Relaxed structures from a DFT study of H on C's site in SiC (P63mc)

They can include metastable forms and reference structures, such as a clean host or a free molecule. Learned potentials proposed many of the starting structures, and made any amorphous part.

A periodic cell (C47HSi48, charge -1), relaxed in DD-RSH-CAM:
96
Lattice="0 0 10.0772 9.2335 5.3309 0 0 10.6619 0" pbc="T T T"
Si 1.549 2.675 0.025
Si 4.628 2.678 0.013
Si 0.009 5.34 0.012
Si 3.083 5.345 0.015
Si 6.166 5.347 0.01
Si 1.542 8.013 0.013
Si 4.623 8.011 0.011
Si 7.705 8.003 0.015
Si 3.084 10.674 0.023
Si 6.164 10.671 0.015
Si 7.706 13.339 0.01
H 8.545 4.939 1.315
C 1.561 2.682 1.905
C 4.63 2.68 1.899
C 0.011 5.336 1.899
C 3.075 5.349 1.9
C 6.128 5.348 1.9
C 1.538 8.012 1.895
C 4.62 8.014 1.898
C 7.7 7.999 1.897
C 3.1 10.683 1.904
C 6.165 10.661 1.9
C 7.69 13.311 1.9
Si 0.034 1.687 2.514
Si 3.091 1.792 2.525
Si 1.546 4.444 2.528
Si 7.663 4.435 2.535
Si 4.606 4.456 2.527
Si 0.007 7.122 2.523
Si 3.075 7.133 2.522
Si 6.163 7.119 2.525
Si 4.618 9.788 2.527
Si 7.709 9.77 2.524
Si 1.473 9.86 2.51
Si 6.159 12.436 2.525
C 0.016 1.797 4.439
C 3.085 1.788 4.425
C 1.546 4.456 4.424
C 4.619 4.453 4.423
C 7.697 4.452 4.433
C 0.008 7.122 4.42
C 3.085 7.12 4.419
C 6.165 7.121 4.422
C 1.556 9.788 4.436
C 4.625 9.783 4.424
C 7.703 9.786 4.42
C 6.16 12.445 4.422
Si 0.015 0.016 5.037
Si 1.544 2.679 5.048
Si 4.623 2.676 5.045
Si 0.009 5.344 5.043
Si 3.084 5.345 5.045
Si 6.159 5.343 5.042
Si 1.552 8.018 5.036
Si 4.625 8.007 5.043
Si 7.714 8.009 5.038
Si 3.084 10.669 5.046
Si 6.164 10.67 5.044
Si 7.7 13.336 5.042
C 0.006 0.011 6.933
C 1.553 2.68 6.94
C 4.626 2.676 6.936
C 0.009 5.342 6.934
C 3.085 5.344 6.935
C 6.16 5.343 6.93
C 1.55 8.004 6.925
C 4.624 8.009 6.935
C 7.703 8.014 6.927
C 3.089 10.675 6.938
C 6.163 10.671 6.935
C 7.699 13.333 6.929
Si 0.01 8.89 7.549
Si 1.548 0.9 7.565
Si 0.011 3.564 7.568
Si 3.09 3.567 7.573
Si 6.166 3.567 7.565
Si 1.547 6.234 7.568
Si 4.625 6.232 7.568
Si 7.699 6.238 7.552
Si 3.083 8.898 7.567
Si 6.166 8.894 7.569
Si 4.626 11.562 7.573
Si 7.703 11.559 7.568
C 7.688 6.246 9.43
C 0.012 8.875 9.427
C 1.558 0.907 9.46
C 0.012 3.564 9.464
C 3.09 3.568 9.466
C 6.168 3.568 9.461
C 1.548 6.231 9.462
C 4.623 6.233 9.461
C 3.086 8.899 9.463
C 6.165 8.898 9.462
C 4.629 11.563 9.466
C 7.703 11.559 9.461
Si 9.23 5.335 10.028

A periodic cell (C47HSi48, charge +2, atomic moments summing to 0.5 μB), relaxed in r2SCAN:
96
Lattice="0 0 10.0772 9.2335 5.3309 0 0 10.6619 0" pbc="T T T"
Si 0.001 5.336 0.001
Si 6.15 5.321 0.005
Si 4.62 7.995 0
Si 7.701 8.005 0.002
Si 4.615 13.325 0.001
H 0.509 10.39 1.461
C 1.504 2.627 1.892
C 4.604 2.667 1.893
C 3.054 5.324 1.887
C 6.117 5.351 1.894
C 1.536 7.976 1.869
C 4.606 8.001 1.89
C 7.653 8.012 1.891
C 3.097 10.67 1.87
C 6.156 10.676 1.886
C 9.224 10.67 1.893
C 7.709 13.374 1.892
Si 3.07 1.777 2.531
Si 4.579 4.435 2.536
Si 1.518 4.452 2.532
Si 3.085 7.092 2.528
Si 6.125 7.12 2.542
Si 1.686 9.689 2.508
Si 4.636 9.772 2.526
Si 7.682 9.805 2.536
Si 6.14 12.449 2.532
Si 9.225 12.443 2.531
Si 7.523 4.42 2.622
Si 9.165 7.273 2.621
C 3.069 1.784 4.416
C 1.529 4.446 4.419
C 4.603 4.447 4.424
C 3.065 7.112 4.414
C 6.139 7.115 4.429
C 1.511 9.788 4.367
C 4.607 9.778 4.413
C 7.683 9.778 4.424
C 6.146 12.442 4.419
C 9.22 12.44 4.416
C 7.663 4.444 4.456
C 9.215 7.127 4.452
Si 4.611 2.672 5.05
Si 9.215 5.338 5.031
Si 1.525 7.989 5.03
Si 4.6 8.005 5.05
Si 3.078 10.675 5.029
Si 6.145 10.665 5.049
Si 9.224 10.662 5.05
Si 1.547 2.681 5.056
Si 3.067 5.337 5.05
Si 6.122 5.349 5.071
Si 7.66 8.012 5.07
Si 7.683 13.31 5.058
C 1.539 2.675 6.933
C 4.614 2.667 6.932
C 3.077 5.332 6.933
C 1.539 7.999 6.914
C 4.613 7.998 6.932
C 0.004 10.66 6.919
C 3.077 10.66 6.913
C 6.155 10.661 6.932
C 9.23 10.663 6.932
C 7.687 13.323 6.936
C 6.151 5.333 6.952
C 7.691 7.997 6.951
Si 1.554 0.898 7.521
Si 0 8.87 7.523
Si 3.078 8.886 7.548
Si -0.001 3.561 7.565
Si 3.081 3.558 7.566
Si 6.149 3.552 7.566
Si 1.538 6.216 7.554
Si 4.61 6.226 7.569
Si 7.694 6.219 7.553
Si 6.148 8.887 7.568
Si 7.693 11.546 7.567
Si 4.621 11.553 7.554
C 1.544 6.213 9.449
C 0.01 8.857 9.433
C 3.082 8.884 9.446
C 1.575 11.562 9.43
C 4.63 11.551 9.448
C 0.002 3.555 9.461
C 3.077 3.551 9.463
C 6.157 3.555 9.462
C 4.624 6.22 9.463
C 7.722 6.204 9.497
C 6.161 8.88 9.462
C 7.699 11.557 9.463
Si 0.064 10.631 9.869
Si 1.534 2.672 10.072
Si 3.079 5.326 10.075
Si 1.557 7.977 10.053
Si 3.107 10.658 10.054
Si 6.164 10.663 10.074
Si 7.688 13.331 10.073
